Relaxed structures from a DFT study of a Ta vacancy in a stack of monoclinic HfO2(001) between TaC(001) electrodes

They can include metastable forms and reference structures, such as a clean host or a free molecule. Learned potentials proposed many of the starting structures, and made any amorphous part.

A periodic cell (C65Hf60O120Ta64), relaxed in r2SCAN:
309
Lattice="11.465 0 0 0.1213 11.555 0 0.0955 0.932 28.1631" pbc="T T T"
Ta 11.367 0.46 0.031
C 10.887 2.703 0.026
C 3.846 3.542 0.005
Ta 3.39 5.698 0.048
Ta 5.174 8.559 0.034
Ta 9.781 9.368 0.013
C 9.167 0.055 0.063
Ta 4.247 1.337 0.076
Ta 8.798 2.325 0.084
Ta 1.612 3.134 0.079
Ta 6.106 3.942 0.086
Ta 7.949 6.661 0.054
Ta 0.884 7.58 0.057
C 4.872 10.694 0.096
Ta 7.122 11.203 0.09
Ta 10.516 4.983 0.188
C 11.36 0.478 2.228
Ta 2.087 0.911 2.216
C 4.306 1.351 2.228
Ta 6.535 1.813 2.199
C 8.731 2.256 2.245
C 1.667 3.133 2.234
Ta 3.896 3.572 2.239
C 6.085 4.024 2.247
C 10.513 4.932 2.209
Ta 1.316 5.364 2.249
C 3.468 5.8 2.213
Ta 5.63 6.228 2.151
C 7.879 6.703 2.207
Ta 10.118 7.204 2.247
C 0.857 7.584 2.224
Ta 3.054 8.03 2.224
C 5.272 8.475 2.206
Ta 7.499 8.909 2.163
C 9.691 9.369 2.21
Ta 0.429 9.825 2.236
C 2.644 10.248 2.209
C 7.068 11.138 2.239
Ta 10.919 2.648 2.267
Ta 8.248 4.506 2.256
Ta 4.844 10.689 2.266
Ta 9.3 11.555 2.252
C 2.1 0.918 4.447
Ta 4.324 1.38 4.444
C 6.517 1.805 4.448
Ta 6.1 4.05 4.447
Ta 10.512 4.934 4.356
Ta 3.479 5.792 4.429
C 5.681 6.248 4.437
Ta 7.888 6.696 4.439
C 3.058 8.018 4.427
C 7.484 8.914 4.447
C 0.437 9.809 4.439
C 4.85 10.691 4.447
Ta 7.083 11.126 4.446
Ta 11.359 0.47 4.482
Ta 8.709 2.263 4.457
C 10.937 2.696 4.488
Ta 1.655 3.136 4.459
C 3.882 3.579 4.45
C 8.31 4.478 4.453
C 1.262 5.357 4.476
C 10.097 7.14 4.472
Ta 0.846 7.572 4.473
Ta 5.29 8.445 4.453
Ta 9.7 9.344 4.47
Ta 2.622 10.247 4.471
C 9.279 11.585 4.454
C 10.514 4.913 6.628
Ta 3.122 7.969 6.628
Ta 0.409 9.748 6.632
Ta 4.908 10.655 6.631
C 7.082 11.146 6.644
C 11.374 0.471 6.688
Ta 2.133 0.944 6.667
C 4.3 1.362 6.662
Ta 6.471 1.778 6.689
C 8.729 2.255 6.67
Ta 10.958 2.785 6.737
C 1.674 3.14 6.715
Ta 3.808 3.634 6.663
C 6.064 4.021 6.651
Ta 8.4 4.429 6.657
Ta 1.165 5.342 6.73
C 3.482 5.803 6.68
Ta 5.753 6.283 6.709
C 7.904 6.683 6.675
Ta 10.06 7.038 6.74
C 0.836 7.567 6.676
C 5.291 8.459 6.66
Ta 7.479 8.97 6.745
C 9.699 9.365 6.67
C 2.645 10.233 6.669
Ta 9.259 11.645 6.655
Ta 2.647 10.129 8.731
Ta 11.486 0.422 8.812
Ta 4.216 1.267 8.836
Ta 8.819 2.272 8.829
Ta 6.003 3.936 8.798
C 8.189 4.417 8.782
Ta 7.995 6.422 8.846
Ta 0.817 7.557 8.832
C 3.066 7.983 8.848
Ta 5.303 8.562 8.821
Ta 9.754 9.5 8.817
Ta 7.08 11.276 8.81
C 2.144 0.911 8.921
C 6.484 1.842 8.927
Ta 1.633 3.243 8.921
C 3.86 3.584 8.85
C 1.373 5.378 8.916
Ta 3.45 5.856 8.893
C 0.462 9.791 8.866
C 4.847 10.675 8.919
C 9.297 11.635 8.879
C 5.722 6.211 8.965
C 10.015 7.231 8.989
C 7.529 9.033 8.968
C 10.903 2.634 9.175
O 4.425 1.449 10.932
O 8.445 2.451 10.926
O 7.87 6.439 10.918
O 0.31 7.623 10.9
O 3.757 5.687 11.031
O 5.728 8.385 10.951
O 9.699 9.743 11.021
O 7.109 11.389 11.043
O 1.001 11.634 10.993
Hf 6.442 1.884 11.137
O 1.754 2.976 11.118
O 6.056 3.99 11.127
Hf 5.83 6.018 11.142
Hf 7.594 9.46 11.162
O 2.946 8.827 11.26
Hf 10.233 3.104 11.363
Hf 9.839 6.919 11.412
Hf 2.572 1.072 11.648
O 10.362 5.067 11.876
Hf 10.969 10.941 12.019
Hf 2.706 4.407 12.228
Hf 1.558 7.996 12.311
O 10.384 1.311 12.405
Hf 4.522 9.126 12.398
O 8.456 8.218 12.551
O 3.651 10.958 12.638
O 1.76 6.077 12.783
O 3.274 2.518 13.177
O 5.415 7.242 13.202
O 0.79 9.701 13.175
O 6.416 9.822 13.29
O 1.513 0.676 13.509
O 6.021 1.559 13.511
O 9.018 3.086 13.481
O 11.051 7.402 13.474
O 4.21 4.844 13.643
O 1.122 3.92 13.777
O 8.068 6.091 13.927
O 3.219 8.505 13.883
O 10.129 10.837 13.911
Hf 7.3 7.894 14.181
Hf 9.518 1.307 14.339
Hf 4.931 3.091 14.402
Hf 0.392 5.752 14.401
Hf 2.481 10.586 14.368
Hf 6.264 11.362 14.688
Hf 1.694 2.276 14.76
Hf 8.48 4.446 14.842
Hf 4.114 6.661 14.807
Hf 10.831 9.088 14.801
O 11.177 1.859 15.199
O 6.532 4.005 15.229
O 8.881 8.66 15.225
O 4.311 11.084 15.175
O 2.051 6.357 15.296
O 8.144 11.784 15.491
O 10.449 4.784 15.641
O 3.571 2.501 15.778
O 5.963 7.049 15.783
O 1.283 9.44 15.754
O 6.595 9.63 16.023
O 8.898 2.586 16.084
O 11.248 7.245 16.102
O 2.085 11.899 16.059
O 4.317 5.038 16.24
O 5.784 1.084 16.405
O 3.656 7.895 16.526
O 1.303 3.325 16.588
O 10.479 10.169 16.591
O 8.204 5.469 16.719
Hf 3.833 0.588 17.01
Hf 10.759 2.929 17.01
Hf 1.668 7.544 17.018
Hf 8.473 9.799 16.954
Hf 6.191 5.22 17.09
Hf 7.53 1.614 17.323
Hf 9.926 6.255 17.424
Hf 5.374 8.535 17.381
Hf 0.778 10.839 17.403
Hf 3.027 3.967 17.466
O 11.206 1.097 17.762
O 8.953 8.018 17.81
O 4.458 10.357 17.802
O 6.666 3.404 17.866
O 2.146 5.79 17.908
O 8.553 11.499 18.241
O 3.879 2.23 18.361
O 10.825 4.569 18.355
O 6.255 6.851 18.432
O 1.701 9.165 18.39
O 7.042 9.415 18.649
O 2.471 11.709 18.621
O 9.275 2.5 18.653
O 0.137 7.122 18.738
O 4.752 4.763 18.828
O 6.464 1.252 19.159
O 4.285 8.205 19.209
O 1.953 3.636 19.26
O 8.903 5.944 19.336
O 11.236 10.547 19.25
Hf 10.12 0.774 19.574
Hf 3.357 10.017 19.615
Hf 5.631 3.065 19.689
Hf 1.064 5.452 19.677
Hf 7.928 7.735 19.669
Hf 2.383 1.781 19.981
Hf 9.351 4.109 20.024
Hf 7.092 11.037 20.009
Hf 4.807 6.462 20.114
Hf 0.176 8.747 20.099
O 0.374 1.495 20.378
O 9.639 8.533 20.388
O 5.096 10.709 20.431
O 2.816 6.062 20.537
O 7.37 3.675 20.55
O 4.26 2.084 20.936
O 8.962 11.294 20.885
O 11.225 4.386 20.98
O 6.693 6.677 21.081
O 2.082 9.024 21.051
O 9.582 2.205 21.244
O 2.789 11.487 21.195
O 7.343 9.186 21.278
O 0.562 6.833 21.38
O 5.164 4.481 21.542
O 2.007 2.798 21.837
O 4.404 7.609 21.83
O 6.723 12.193 21.864
O 9.027 4.946 21.975
O 11.251 9.737 21.98
Hf 11.461 2.481 22.25
Hf 4.71 11.806 22.191
Hf 2.458 7.181 22.315
Hf 9.199 9.497 22.266
Hf 7.075 4.751 22.379
Hf 8.3 1.438 22.622
Hf 3.668 3.476 22.619
Hf 10.794 5.719 22.708
Hf 1.549 10.533 22.668
O 9.643 7.474 22.797
Hf 6.144 8.152 22.763
O 3.127 5.426 23.147
O 0.598 12.29 23.092
O 5.296 10.089 23.182
O 4.537 1.865 23.518
O 7.244 3.043 23.5
O 9.15 11.296 23.462
O 0.22 4.042 23.568
O 6.932 6.346 23.715
O 2.422 8.837 23.723
O 3.234 11.417 23.697
O 9.937 2.152 23.854
O 7.841 9.002 23.886
O 1.033 6.661 24.052
O 4.96 7.916 24.419
O 2.779 3.329 24.529
O 9.815 5.389 24.615
Hf 8.8 7.124 24.641
O 0.587 10.342 24.596
Hf 4.06 9.768 24.799
Hf 10.694 11.809 24.809
Hf 2.254 5.236 25.03
Hf 3.25 1.453 25.171
Hf 0.689 8.438 25.153
O 10.305 8.162 25.289
Hf 10.62 3.546 25.412
Hf 6.771 2.71 25.905
Hf 5.675 6.677 25.88
Hf 7.613 10.15 25.872
O 7.238 12.157 25.923
O 11.367 1.651 25.994
O 6.189 4.752 25.992
O 3.599 6.334 25.999
O 4.763 2.131 26.13
O 8.757 3.151 26.122
O 0.923 4.333 26.136
O 7.555 7.735 26.104
O 5.579 9.784 26.083
O 9.62 10.634 26.058
O 3.117 11.175 26.087
C 2.208 1.86 28.013
C 6.643 2.724 28.124
C 5.728 7.13 28.067
C 10.189 8.079 28.146
C 3.168 8.958 28.077
C 7.598 9.896 28.077
C 0.551 10.755 28.094
C 8.414 5.426 28.15
C 1.326 6.293 28.152
Ta 2.713 11.196 28.15

A periodic cell (C65Hf60O120Ta64), relaxed in r2SCAN:
309
Lattice="11.465 0 0 0.1213 11.555 0 0.0955 0.932 28.1631" pbc="T T T"
Ta 11.414 0.479 0.019
C 3.893 3.553 0.001
C 8.35 4.511 0.007
Ta 3.433 5.718 0.039
Ta 7.987 6.667 0.049
Ta 0.917 7.594 0.04
Ta 5.22 8.557 0.026
Ta 9.816 9.385 -0.001
C 9.206 0.067 0.052
Ta 4.292 1.35 0.061
Ta 8.829 2.316 0.081
Ta 1.652 3.149 0.066
Ta 6.141 3.959 0.077
C 4.917 10.711 0.078
Ta 7.149 11.212 0.081
Ta 10.555 4.991 0.175
Ta 5.689 6.258 2.128
C 11.406 0.485 2.205
Ta 2.137 0.917 2.188
C 4.355 1.365 2.212
Ta 6.586 1.816 2.193
C 8.773 2.267 2.237
Ta 10.956 2.661 2.215
C 1.714 3.146 2.2
Ta 3.936 3.589 2.229
C 6.133 4.039 2.239
C 10.56 4.94 2.195
Ta 1.352 5.389 2.245
C 3.514 5.815 2.203
C 7.925 6.719 2.206
Ta 10.152 7.214 2.24
C 0.899 7.598 2.21
Ta 3.102 8.04 2.204
C 5.318 8.489 2.196
Ta 7.538 8.937 2.16
C 9.737 9.383 2.2
Ta 0.479 9.838 2.214
C 2.689 10.259 2.197
Ta 4.883 10.693 2.249
C 7.113 11.148 2.23
Ta 9.349 11.565 2.241
Ta 8.302 4.51 2.276
Ta 10.58 4.914 4.346
Ta 11.422 0.521 4.418
C 2.154 0.926 4.417
Ta 4.376 1.373 4.432
C 6.575 1.818 4.448
Ta 8.775 2.243 4.43
C 10.991 2.711 4.434
Ta 1.717 3.162 4.404
C 3.932 3.594 4.419
Ta 3.538 5.825 4.424
C 5.732 6.265 4.433
Ta 7.928 6.737 4.444
C 3.107 8.033 4.406
Ta 5.33 8.467 4.439
C 7.533 8.932 4.435
C 0.489 9.823 4.426
C 4.9 10.704 4.429
Ta 7.125 11.14 4.44
C 9.331 11.6 4.441
Ta 6.13 4.067 4.459
C 8.359 4.49 4.477
C 1.314 5.369 4.45
C 10.144 7.161 4.463
Ta 0.89 7.57 4.469
Ta 9.75 9.386 4.464
Ta 2.67 10.244 4.454
Ta 2.198 0.928 6.646
C 4.37 1.377 6.636
Ta 3.945 3.607 6.595
Ta 8.413 4.473 6.574
C 10.55 4.925 6.613
Ta 3.139 8.013 6.604
C 5.332 8.479 6.646
Ta 0.46 9.807 6.627
C 2.694 10.241 6.647
Ta 4.927 10.715 6.609
C 7.125 11.177 6.638
Ta 9.333 11.672 6.633
C 11.441 0.472 6.653
Ta 6.529 1.839 6.688
C 8.779 2.28 6.701
Ta 11.002 2.721 6.721
C 1.753 3.16 6.66
C 6.157 4.044 6.652
Ta 1.217 5.357 6.663
C 3.546 5.823 6.654
Ta 5.817 6.249 6.725
C 7.962 6.717 6.69
Ta 10.121 7.045 6.707
C 0.879 7.582 6.662
Ta 7.55 8.969 6.696
C 9.746 9.399 6.669
C 11.073 2.756 8.725
Ta 2.685 10.117 8.722
Ta 4.299 1.248 8.797
Ta 1.862 3.316 8.847
C 3.943 3.603 8.807
Ta 5.966 3.977 8.802
Ta 3.523 5.907 8.844
Ta 0.855 7.528 8.804
C 3.122 8 8.838
Ta 5.287 8.528 8.791
Ta 9.824 9.554 8.807
Ta 7.098 11.219 8.79
Ta 0.107 0.481 8.862
C 2.206 0.916 8.915
C 6.561 1.854 8.92
Ta 8.921 2.152 8.942
C 1.433 5.391 8.88
Ta 8.035 6.933 8.867
C 10.093 7.259 8.943
C 0.514 9.821 8.854
C 4.891 10.667 8.897
C 9.357 11.679 8.893
C 5.8 6.217 8.967
C 7.577 9.001 8.981
C 10.826 2.576 10.033
O 7.999 6.262 10.844
O 4.422 1.418 10.914
O 8.28 2.67 10.928
O 0.256 7.583 10.907
O 2.012 3.022 11
O 3.798 5.715 11.03
O 5.763 8.395 10.971
O 0.955 11.662 11.006
Hf 6.384 1.879 11.106
O 6.005 4.001 11.069
Hf 5.859 6.022 11.102
O 9.696 9.744 11.077
O 7.14 11.435 11.062
O 2.921 8.828 11.244
Hf 7.591 9.509 11.221
Hf 2.554 1.101 11.614
Hf 9.817 6.949 11.565
Hf 9.914 3.172 11.833
Hf 10.938 10.981 12.067
Hf 2.741 4.436 12.225
Hf 1.524 8.007 12.298
O 10.321 5.152 12.379
Hf 4.49 9.124 12.389
O 10.182 1.274 12.547
O 8.38 8.155 12.555
O 3.626 10.961 12.643
O 1.721 6.078 12.745
O 3.244 2.511 13.195
O 0.756 9.713 13.174
O 5.351 7.293 13.252
O 6.412 9.84 13.276
O 1.452 0.683 13.484
O 11.002 7.462 13.463
O 5.961 1.531 13.574
O 8.75 2.975 13.629
O 1.063 3.884 13.726
O 4.208 4.841 13.661
O 3.155 8.517 13.869
O 7.929 6.078 13.985
O 10.087 10.801 13.976
Hf 7.201 7.905 14.243
Hf 0.271 5.706 14.3
Hf 4.883 3.069 14.434
Hf 2.427 10.586 14.351
Hf 9.424 1.217 14.481
Hf 6.19 11.347 14.712
Hf 1.64 2.267 14.754
Hf 4.03 6.655 14.817
Hf 10.792 9.072 14.838
Hf 8.392 4.467 14.931
O 11.116 1.86 15.213
O 8.831 8.651 15.232
O 4.255 11.061 15.19
O 6.46 3.983 15.308
O 1.953 6.347 15.251
O 10.386 4.766 15.638
O 8.074 11.705 15.581
O 3.514 2.479 15.795
O 5.897 7.014 15.816
O 1.235 9.432 15.762
O 6.532 9.558 15.999
O 11.167 7.237 16.098
O 2.026 11.89 16.051
O 8.845 2.546 16.161
O 4.239 5.029 16.257
O 5.729 1.057 16.444
O 3.59 7.873 16.526
O 1.25 3.312 16.585
O 10.424 10.152 16.635
O 8.143 5.447 16.776
Hf 3.769 0.574 17.022
Hf 10.717 2.912 17.04
Hf 1.598 7.515 16.994
Hf 8.411 9.788 16.965
Hf 6.107 5.203 17.125
Hf 7.464 1.596 17.386
Hf 9.885 6.25 17.445
Hf 5.312 8.508 17.396
Hf 0.736 10.82 17.419
Hf 2.964 3.948 17.474
O 11.158 1.08 17.774
O 8.894 8 17.816
O 4.405 10.336 17.801
O 6.618 3.393 17.908
O 2.084 5.773 17.9
O 8.505 11.478 18.288
O 3.827 2.215 18.375
O 10.781 4.558 18.367
O 1.654 9.139 18.392
O 6.208 6.839 18.459
O 6.987 9.406 18.646
O 2.424 11.694 18.624
O 9.238 2.487 18.694
O 11.547 7.109 18.735
O 4.701 4.755 18.842
O 6.421 1.247 19.206
O 4.238 8.191 19.22
O 1.905 3.627 19.27
O 11.215 10.545 19.277
O 8.875 5.942 19.368
Hf 10.085 0.763 19.6
Hf 3.32 10.005 19.619
Hf 5.592 3.067 19.721
Hf 1.026 5.446 19.681
Hf 7.892 7.727 19.68
Hf 2.346 1.77 19.992
Hf 9.315 4.1 20.046
Hf 7.063 11.019 20.033
Hf 4.774 6.454 20.134
Hf 11.611 8.734 20.103
O 0.338 1.499 20.381
O 9.605 8.541 20.382
O 5.06 10.701 20.432
O 2.782 6.057 20.536
O 7.338 3.673 20.573
O 4.223 2.076 20.946
O 8.935 11.284 20.917
O 11.194 4.379 20.988
O 6.666 6.668 21.101
O 2.055 9.015 21.055
O 2.757 11.481 21.194
O 9.548 2.194 21.267
O 7.313 9.18 21.278
O 0.531 6.829 21.375
O 5.136 4.473 21.548
O 1.976 2.787 21.846
O 4.378 7.605 21.839
O 6.697 12.181 21.885
O 9.002 4.926 22.003
O 11.231 9.714 21.997
Hf 4.68 11.803 22.196
Hf 11.428 2.477 22.258
Hf 2.427 7.183 22.313
Hf 9.182 9.493 22.272
Hf 7.051 4.745 22.399
Hf 3.637 3.47 22.625
Hf 8.277 1.422 22.65
Hf 10.777 5.71 22.714
Hf 1.534 10.527 22.673
O 9.614 7.458 22.781
Hf 6.124 8.15 22.769
O 3.114 5.429 23.137
O 0.561 12.273 23.073
O 5.272 10.084 23.175
O 4.515 1.864 23.517
O 7.223 3.037 23.525
O 9.135 11.283 23.486
O 0.208 4.036 23.569
O 6.917 6.345 23.732
O 2.417 8.833 23.725
O 3.21 11.421 23.702
O 9.922 2.148 23.867
O 7.824 9 23.88
O 1.028 6.666 24.043
O 4.957 7.923 24.428
O 2.78 3.342 24.54
O 9.826 5.399 24.627
Hf 8.801 7.123 24.636
O 0.603 10.354 24.607
Hf 4.059 9.772 24.807
Hf 10.703 11.816 24.81
Hf 2.275 5.259 25.027
Hf 0.689 8.445 25.145
Hf 3.253 1.466 25.192
O 10.297 8.19 25.251
Hf 10.643 3.552 25.427
Hf 6.797 2.72 25.897
Hf 5.701 6.685 25.873
Hf 7.635 10.159 25.86
O 7.276 12.172 25.912
O 11.411 1.658 25.968
O 6.226 4.764 25.994
O 3.63 6.335 25.998
O 4.791 2.145 26.113
O 8.778 3.172 26.126
O 0.939 4.372 26.124
O 7.581 7.748 26.106
O 5.606 9.806 26.065
O 9.644 10.637 26.064
O 3.143 11.18 26.085
C 2.252 1.871 27.977
C 6.676 2.74 28.118
C 11.016 3.65 28.144
C 1.37 6.311 28.146
C 5.766 7.137 28.056
C 10.229 8.092 28.139
C 3.207 8.969 28.061
C 7.633 9.903 28.07
C 0.589 10.758 28.078
Ta 2.762 11.205 28.14

A periodic cell (C65Hf60O120Ta64), relaxed in r2SCAN:
309
Lattice="11.465 0 0 0.1213 11.555 0 0.0955 0.932 28.1631" pbc="T T T"
C 9.195 0.078 0.046
Ta 11.392 0.488 0.012
C 10.912 2.72 0.013
C 3.875 3.565 0.003
Ta 3.419 5.738 0.035
Ta 7.961 6.667 0.049
Ta 0.901 7.592 0.044
Ta 5.202 8.58 0.022
Ta 9.801 9.388 0.009
Ta 4.288 1.351 0.059
Ta 8.818 2.348 0.073
Ta 1.644 3.147 0.068
Ta 6.12 3.961 0.078
C 4.896 10.717 0.077
Ta 7.15 11.226 0.076
Ta 10.539 5.003 0.177
Ta 5.672 6.255 2.139
C 11.39 0.502 2.205
Ta 2.128 0.934 2.176
C 4.336 1.376 2.214
Ta 6.555 1.837 2.184
C 8.759 2.283 2.236
Ta 10.955 2.684 2.243
C 1.698 3.157 2.221
Ta 3.911 3.6 2.232
C 6.116 4.047 2.243
C 10.542 4.958 2.2
C 3.499 5.82 2.199
C 7.909 6.727 2.203
Ta 10.138 7.218 2.207
C 0.882 7.612 2.199
Ta 3.08 8.054 2.208
C 5.304 8.496 2.189
Ta 7.542 8.941 2.151
C 9.722 9.396 2.202
Ta 0.444 9.848 2.222
C 2.675 10.272 2.194
Ta 4.892 10.708 2.249
C 7.101 11.162 2.222
Ta 9.32 11.589 2.235
Ta 8.289 4.515 2.255
Ta 1.337 5.383 2.266
C 2.133 0.941 4.414
Ta 4.356 1.397 4.433
C 6.554 1.831 4.436
Ta 1.674 3.118 4.447
C 3.918 3.603 4.436
Ta 10.526 4.98 4.35
Ta 3.542 5.822 4.437
C 5.72 6.274 4.433
Ta 7.913 6.713 4.407
C 10.124 7.166 4.449
Ta 0.894 7.651 4.434
C 3.095 8.05 4.403
Ta 5.314 8.479 4.435
C 7.521 8.937 4.436
Ta 9.729 9.347 4.431
C 0.474 9.843 4.411
Ta 2.664 10.29 4.439
C 4.885 10.718 4.425
Ta 7.109 11.159 4.423
C 9.308 11.62 4.438
Ta 11.396 0.484 4.465
Ta 8.759 2.31 4.453
C 10.969 2.721 4.472
Ta 6.147 4.065 4.458
C 8.342 4.508 4.457
C 1.289 5.383 4.474
Ta 2.172 1.001 6.64
C 4.34 1.39 6.633
Ta 3.822 3.646 6.646
C 6.102 4.055 6.646
C 10.569 4.956 6.631
Ta 1.235 5.367 6.585
C 0.89 7.618 6.636
Ta 3.153 7.988 6.582
Ta 0.408 9.807 6.594
C 2.698 10.281 6.624
Ta 4.98 10.692 6.596
C 7.116 11.173 6.626
Ta 9.259 11.621 6.636
C 11.399 0.504 6.667
Ta 6.508 1.839 6.681
C 8.767 2.296 6.656
C 1.692 3.171 6.69
Ta 8.462 4.518 6.657
C 3.506 5.822 6.654
Ta 5.724 6.284 6.698
C 7.924 6.69 6.695
C 5.336 8.488 6.656
C 9.728 9.409 6.654
Ta 10.996 2.802 6.75
Ta 10.134 7.148 6.787
Ta 7.553 8.955 6.759
Ta 2.723 10.248 8.668
Ta 11.451 0.407 8.782
Ta 4.313 1.347 8.81
Ta 8.796 2.32 8.81
Ta 6.014 3.955 8.793
C 8.221 4.447 8.813
Ta 3.589 5.837 8.832
C 10.093 7.234 8.841
Ta 1.011 7.778 8.801
C 3.114 8.034 8.806
Ta 5.29 8.574 8.815
Ta 7.089 11.3 8.789
C 9.361 11.67 8.825
C 2.184 0.935 8.896
C 6.523 1.856 8.93
Ta 1.691 2.96 8.898
C 3.826 3.607 8.87
Ta 7.902 6.446 8.924
C 7.533 9.089 8.923
Ta 9.78 9.535 8.857
C 0.536 9.806 8.857
C 4.885 10.706 8.876
C 5.7 6.225 8.994
C 10.949 2.672 9.114
C 9.561 7.457 10.055
O 0.67 7.199 10.637
O 4.446 1.424 10.928
O 8.517 2.444 10.929
O 5.752 8.405 10.947
O 3.573 5.635 10.97
O 7.082 11.361 11.022
O 0.974 11.713 10.953
Hf 6.481 1.886 11.13
O 1.659 2.951 11.121
O 5.921 3.916 11.146
Hf 7.689 9.458 11.093
O 9.698 10.078 11.1
O 7.615 6.044 11.206
Hf 10.362 3.032 11.299
Hf 5.639 5.939 11.253
O 2.958 8.72 11.293
Hf 2.598 1.028 11.646
Hf 9.334 6.578 12.033
Hf 11.042 11.043 12.138
Hf 1.475 7.89 12.2
Hf 2.637 4.354 12.252
O 10.377 4.825 12.259
Hf 4.518 9.093 12.392
O 10.416 1.412 12.521
O 8.309 8.283 12.632
O 3.608 10.919 12.622
O 1.798 6.067 12.892
O 0.76 9.609 13.149
O 3.232 2.47 13.17
O 5.37 7.191 13.182
O 6.324 9.799 13.409
O 1.457 0.601 13.498
O 10.969 7.338 13.457
O 5.934 1.518 13.57
O 8.598 2.891 13.601
O 4.217 4.823 13.571
O 1.158 3.888 13.83
O 8.187 6.138 13.936
O 3.229 8.494 13.93
O 10.155 10.853 14.009
Hf 7.18 7.981 14.295
Hf 9.434 1.288 14.42
Hf 4.886 3.084 14.401
Hf 0.341 5.69 14.407
Hf 2.453 10.504 14.366
Hf 6.2 11.368 14.727
Hf 1.651 2.199 14.774
Hf 4.019 6.637 14.794
Hf 10.807 9.054 14.808
Hf 8.433 4.397 14.856
O 11.127 1.889 15.213
O 6.475 4.03 15.235
O 8.855 8.654 15.232
O 4.256 11.06 15.193
O 1.992 6.309 15.343
O 8.097 11.729 15.564
O 10.407 4.725 15.653
O 3.542 2.443 15.773
O 5.896 6.997 15.764
O 1.247 9.392 15.76
O 6.573 9.52 16.02
O 11.193 7.203 16.097
O 2.029 11.854 16.059
O 8.866 2.563 16.154
O 4.258 4.981 16.21
O 5.748 1.014 16.482
O 1.282 3.265 16.614
O 3.613 7.837 16.554
O 10.455 10.102 16.633
O 8.151 5.441 16.722
Hf 10.737 2.902 17.042
Hf 1.613 7.506 17.034
Hf 8.445 9.779 16.976
Hf 3.9 12.114 17.025
Hf 6.133 5.189 17.084
Hf 7.498 1.58 17.372
Hf 9.877 6.222 17.427
Hf 5.321 8.496 17.401
Hf 0.743 10.804 17.419
Hf 2.988 3.936 17.472
O 11.16 1.055 17.769
O 8.909 7.984 17.811
O 4.417 10.319 17.805
O 6.621 3.377 17.868
O 2.115 5.758 17.925
O 8.532 11.466 18.284
O 3.846 2.207 18.371
O 10.795 4.551 18.368
O 6.221 6.827 18.431
O 1.674 9.138 18.404
O 2.44 11.688 18.628
O 9.251 2.476 18.689
O 11.571 7.102 18.737
O 7.009 9.399 18.657
O 4.716 4.747 18.821
O 6.457 1.246 19.207
O 4.26 8.186 19.233
O 1.926 3.618 19.277
O 8.874 5.924 19.346
O 11.226 10.532 19.282
Hf 10.098 0.751 19.599
Hf 3.332 9.999 19.626
Hf 5.603 3.057 19.699
Hf 1.04 5.433 19.686
Hf 7.903 7.718 19.674
Hf 2.359 1.764 19.992
Hf 9.325 4.09 20.039
Hf 7.075 11.013 20.032
Hf 4.785 6.437 20.125
Hf 0.156 8.723 20.11
O 0.349 1.494 20.38
O 9.615 8.525 20.383
O 5.072 10.704 20.432
O 2.794 6.045 20.547
O 7.343 3.674 20.557
O 4.238 2.074 20.942
O 8.946 11.274 20.916
O 11.201 4.371 20.99
O 6.674 6.66 21.086
O 2.066 9.008 21.062
O 2.767 11.474 21.198
O 9.555 2.188 21.264
O 7.322 9.172 21.28
O 0.542 6.821 21.381
O 5.141 4.473 21.537
O 1.987 2.78 21.849
O 4.388 7.592 21.839
O 6.708 12.174 21.889
O 9.007 4.924 21.993
O 11.238 9.706 22.001
Hf 4.69 11.803 22.196
Hf 11.437 2.474 22.256
Hf 2.44 7.175 22.319
Hf 9.187 9.488 22.273
Hf 7.055 4.746 22.386
Hf 8.283 1.421 22.648
Hf 3.646 3.469 22.623
Hf 10.778 5.709 22.712
Hf 1.538 10.523 22.674
O 9.613 7.452 22.78
Hf 6.128 8.147 22.764
O 3.126 5.423 23.149
O 0.567 12.271 23.075
O 5.275 10.081 23.174
O 4.522 1.865 23.518
O 7.227 3.039 23.518
O 9.142 11.283 23.484
O 0.211 4.035 23.569
O 6.921 6.344 23.72
O 2.419 8.831 23.729
O 3.217 11.42 23.701
O 9.927 2.148 23.865
O 7.827 9.001 23.88
O 1.033 6.66 24.049
O 4.958 7.921 24.425
O 2.772 3.333 24.538
O 9.823 5.399 24.622
Hf 8.797 7.124 24.637
O 0.606 10.352 24.61
Hf 4.058 9.771 24.804
Hf 10.703 11.814 24.811
Hf 2.272 5.249 25.034
Hf 0.688 8.442 25.145
Hf 3.252 1.461 25.188
O 10.296 8.194 25.24
Hf 10.635 3.556 25.416
Hf 6.787 2.73 25.889
Hf 5.694 6.69 25.876
Hf 7.632 10.165 25.856
O 7.263 12.176 25.909
O 11.4 1.663 25.977
O 6.213 4.769 25.986
O 3.617 6.345 26.002
O 4.783 2.151 26.111
O 8.771 3.172 26.117
O 0.928 4.371 26.134
O 7.567 7.753 26.1
O 5.598 9.806 26.068
O 9.639 10.642 26.06
O 3.135 11.178 26.084
C 2.236 1.884 27.983
C 6.667 2.745 28.113
C 8.437 5.447 28.141
C 5.751 7.149 28.063
C 10.217 8.101 28.113
C 3.196 8.97 28.064
C 7.616 9.919 28.062
C 0.574 10.777 28.086
Ta 2.737 11.217 28.145
C 1.358 6.315 28.16
